Relaxed crystal structures

Ag2Al2SeS3 (C2), relaxed in HSE06:
{"group": "C2", "cell": {"a": 11.965, "b": 5.774, "c": 5.847, "beta": 118.45}, "sites": [["Ag", "4c", 0.1321, 0, 0.8702], ["Al", "4c", 0.1273, 0.517, 0.3827], ["Se", "2a", 0, 0.2973, 0], ["S", "2b", 0, 0.7171, 0.5], ["S", "4c", 0.2507, 0.2659, 0.7017]]}

AlSe (R3m), relaxed in HSE06:
{"group": "R3m", "cell": {"a": 3.753, "c": 27.565}, "sites": [["Al", "3a", 0, 0, 0], ["Al", "3a", 0, 0, 0.0936], ["Se", "3a", 0, 0, 0.2919], ["Se", "3a", 0, 0, 0.4684]]}

Ag2Se (Pnma), relaxed in HSE06:
{"group": "Pnma", "cell": {"a": 7.169, "b": 4.912, "c": 7.057}, "sites": [["Ag", "4c", 0.073, 0.25, 0.1968], ["Ag", "4c", 0.3861, 0.25, 0.9237], ["Se", "4c", 0.2757, 0.25, 0.5271]]}

Al2SeS2 (I41md), relaxed in HSE06:
{"group": "I4_1md", "cell": {"a": 6.865, "c": 10.466}, "sites": [["Al", "8b", 0, 0.225, 0], ["Se", "4a", 0, 0, 0.6188], ["S", "8b", 0, 0.2554, 0.2165]]}

Al2S3 (I41md), relaxed in HSE06:
{"group": "I4_1md", "cell": {"a": 6.743, "c": 10.624}, "sites": [["Al", "8b", 0, 0.2293, 0], ["S", "4a", 0, 0, 0.6346], ["S", "8b", 0, 0.2525, 0.2137]]}
